Relaxed structures: Fm-3m MgSe(100) on P-3m1 CaMg2Sb2(0001)

6 cells of MgSe(100) on 5 of CaMg2Sb2(0001), with [01-1] along [1-100]; the film is strained by +4.5% and +0.6% in the plane and −1.2% along its normal. The learned potential PET-MAD placed the film on the substrate, for up to three pairs of terminations. DFT then relaxed up to 6 Å on each side of the interface, with the rest of the substrate held and the rest of the film rigid, and the same atoms of each slab alone.

The interface (15 Ca, 72 Mg, 30 Sb and 42 Se atoms), relaxed in r2SCAN+rVV10:
159
Lattice="0 8.0572 0 -11.6295 -4.0286 0 0 0 53.76" pbc="T T F"
Mg -9.306 -2.681 7.378
Mg -6.981 1.347 7.378
Mg -2.329 1.347 7.378
Mg -4.655 5.376 7.378
Mg -0.003 5.376 7.378
Sb -6.979 -1.34 7.972
Sb -9.305 2.689 7.972
Sb -4.653 2.689 7.972
Sb -0.001 2.689 7.972
Sb -2.327 6.717 7.972
Ca -11.626 -4.027 9.929
Ca -9.3 0.002 9.929
Ca -4.648 0.002 9.929
Ca -6.974 4.031 9.929
Ca -2.322 4.031 9.929
Sb -9.304 -2.686 11.755
Sb -6.978 1.343 11.755
Sb -2.326 1.343 11.755
Sb -4.652 5.371 11.755
Sb 0 5.371 11.755
Mg -6.978 -1.343 12.683
Mg -9.304 2.686 12.683
Mg -4.652 2.686 12.683
Mg 0 2.686 12.683
Mg -2.326 6.714 12.683
Mg -9.304 -2.686 14.661
Mg -6.978 1.343 14.661
Mg -2.326 1.343 14.661
Mg -4.652 5.371 14.661
Mg 0 5.371 14.661
Sb -6.978 -1.343 15.588
Sb -9.304 2.686 15.588
Sb -4.652 2.686 15.588
Sb 0 2.686 15.588
Sb -2.326 6.714 15.588
Ca -9.304 0 17.441
Ca -4.652 0 17.441
Ca 0 0 17.441
Ca -6.978 4.029 17.441
Ca -2.326 4.029 17.441
Sb -9.304 -2.686 19.293
Sb -6.978 1.343 19.293
Sb -2.326 1.343 19.293
Sb -4.652 5.371 19.293
Sb 0 5.371 19.293
Mg -6.978 -1.343 20.221
Mg -9.304 2.686 20.221
Mg -4.652 2.686 20.221
Mg 0 2.686 20.221
Mg -2.326 6.714 20.221
Mg -9.304 -2.686 22.199
Mg -6.978 1.343 22.199
Mg -2.326 1.343 22.199
Mg -4.652 5.371 22.199
Mg 0 5.371 22.199
Sb -11.626 -1.349 23.125
Sb -6.966 -1.342 23.118
Sb -9.314 2.686 23.118
Sb -4.654 2.68 23.125
Sb -2.325 6.713 23.116
Ca -9.308 -0.007 24.948
Ca -6.971 4.022 24.948
Ca -4.63 0.008 24.975
Ca -0.02 0.008 24.975
Ca -2.325 4.022 24.966
Sb -9.143 -2.679 26.828
Sb -7.136 1.349 26.828
Sb -2.326 1.414 26.854
Sb -4.564 5.355 26.869
Sb -0.085 5.354 26.869
Mg -11.474 -1.318 27.632
Mg -6.825 -1.283 27.597
Mg -9.453 2.745 27.596
Mg -4.806 2.711 27.631
Mg -2.324 6.818 27.607
Se -10.219 -1.008 30.126
Mg -7.936 1.112 30.079
Se -6.051 3.024 30.126
Mg -8.335 5.137 30.08
Mg -4.292 5.102 30.054
Mg -0.349 5.101 30.054
Se -6.241 -0.997 30.166
Se -10.028 3.028 30.166
Se -2.319 7.117 30.223
Se -2.321 3.131 30.254
Mg -4.123 1.084 30.367
Mg -0.519 1.086 30.37
Mg -10.107 -0.958 32.847
Se -8.129 1.02 32.812
Mg -6.162 3.071 32.848
Se -8.14 5.048 32.811
Mg -6.235 -1.006 32.886
Se -4.265 1.01 32.923
Se -0.374 1.009 32.925
Mg -10.034 3.022 32.886
Mg -2.32 3.137 32.88
Se -4.278 5.103 32.859
Se -0.362 5.102 32.859
Mg -2.32 7.029 32.93
Se -10.073 -0.975 35.567
Se -6.197 -0.975 35.567
Mg -8.135 1.039 35.567
Mg -4.258 1.039 35.567
Mg -0.382 1.039 35.567
Se -10.073 3.054 35.567
Se -6.197 3.053 35.567
Se -2.32 3.054 35.567
Mg -8.135 5.068 35.567
Mg -4.258 5.068 35.567
Mg -0.382 5.068 35.567
Se -2.32 7.082 35.567
Mg -10.073 -0.975 38.259
Mg -6.197 -0.975 38.259
Se -8.135 1.039 38.259
Se -4.258 1.039 38.259
Se -0.382 1.039 38.259
Mg -10.073 3.054 38.259
Mg -6.197 3.053 38.259
Mg -2.32 3.054 38.259
Se -8.135 5.068 38.259
Se -4.258 5.068 38.259
Se -0.382 5.068 38.259
Mg -2.32 7.082 38.259
Se -10.073 -0.975 40.951
Se -6.197 -0.975 40.951
Mg -8.135 1.039 40.951
Mg -4.258 1.039 40.951
Mg -0.382 1.039 40.951
Se -10.073 3.054 40.951
Se -6.197 3.053 40.951
Se -2.32 3.054 40.951
Mg -8.135 5.068 40.951
Mg -4.258 5.068 40.951
Mg -0.382 5.068 40.951
Se -2.32 7.082 40.951
Se -8.135 1.035 43.605
Se -4.259 1.035 43.605
Se -0.382 1.035 43.605
Se -8.135 5.064 43.605
Se -4.259 5.064 43.605
Se -0.382 5.064 43.605
Mg -10.067 -0.972 43.699
Mg -6.191 -0.972 43.699
Mg -10.067 3.057 43.699
Mg -6.191 3.057 43.699
Mg -2.314 3.057 43.699
Mg -2.314 7.085 43.699
Mg -8.134 1.04 46.204
Mg -4.258 1.04 46.204
Mg -0.382 1.04 46.204
Mg -8.134 5.069 46.204
Mg -4.258 5.069 46.204
Mg -0.382 5.069 46.204
Se -10.073 -0.981 46.404
Se -6.197 -0.981 46.404
Se -10.073 3.048 46.404
Se -6.197 3.048 46.404
Se -2.32 3.048 46.404
Se -2.32 7.077 46.404

The strained slab of Fm-3m MgSe(100) alone (42 Mg and 42 Se atoms), relaxed in r2SCAN+rVV10:
84
Lattice="0 8.0572 0 -11.6295 -4.0286 0 0 0 30.24" pbc="T T F"
Se -10.07 -0.988 6.956
Se -6.194 -0.988 6.956
Se -10.07 3.041 6.956
Se -6.194 3.041 6.956
Se -2.317 3.041 6.956
Se -2.317 7.069 6.956
Mg -8.132 1.027 7.175
Mg -4.256 1.028 7.175
Mg -0.379 1.028 7.175
Mg -8.132 5.056 7.175
Mg -4.256 5.056 7.175
Mg -0.379 5.056 7.175
Mg -10.069 -0.987 9.678
Mg -6.192 -0.987 9.678
Mg -10.069 3.042 9.678
Mg -6.192 3.042 9.678
Mg -2.316 3.042 9.678
Mg -2.316 7.07 9.678
Se -8.131 1.027 9.764
Se -4.255 1.027 9.764
Se -0.378 1.027 9.764
Se -8.131 5.056 9.764
Se -4.255 5.056 9.764
Se -0.378 5.056 9.764
Se -10.069 -0.986 12.428
Se -6.193 -0.986 12.428
Mg -8.131 1.028 12.428
Mg -4.254 1.028 12.428
Mg -0.378 1.028 12.428
Se -10.069 3.042 12.428
Se -6.193 3.042 12.428
Se -2.316 3.042 12.428
Mg -8.131 5.057 12.428
Mg -4.254 5.057 12.428
Mg -0.378 5.057 12.428
Se -2.316 7.071 12.428
Mg -10.069 -0.986 15.12
Mg -6.193 -0.986 15.12
Se -8.131 1.028 15.12
Se -4.254 1.028 15.12
Se -0.378 1.028 15.12
Mg -10.069 3.042 15.12
Mg -6.193 3.042 15.12
Mg -2.316 3.042 15.12
Se -8.131 5.057 15.12
Se -4.254 5.057 15.12
Se -0.378 5.057 15.12
Mg -2.316 7.071 15.12
Se -10.069 -0.986 17.812
Se -6.193 -0.986 17.812
Mg -8.131 1.028 17.812
Mg -4.254 1.028 17.812
Mg -0.378 1.028 17.812
Se -10.069 3.042 17.812
Se -6.193 3.042 17.812
Se -2.316 3.042 17.812
Mg -8.131 5.057 17.812
Mg -4.254 5.057 17.812
Mg -0.378 5.057 17.812
Se -2.316 7.071 17.812
Se -8.131 1.024 20.467
Se -4.255 1.024 20.467
Se -0.378 1.024 20.467
Se -8.131 5.052 20.467
Se -4.255 5.052 20.467
Se -0.378 5.052 20.467
Mg -10.063 -0.983 20.561
Mg -6.187 -0.983 20.561
Mg -10.063 3.045 20.561
Mg -6.187 3.045 20.561
Mg -2.31 3.045 20.561
Mg -2.31 7.074 20.561
Mg -8.131 1.029 23.066
Mg -4.254 1.029 23.066
Mg -0.378 1.029 23.066
Mg -8.131 5.057 23.066
Mg -4.254 5.057 23.066
Mg -0.378 5.057 23.066
Se -10.069 -0.992 23.266
Se -6.193 -0.992 23.266
Se -10.069 3.037 23.266
Se -6.193 3.037 23.266
Se -2.316 3.037 23.266
Se -2.316 7.065 23.266
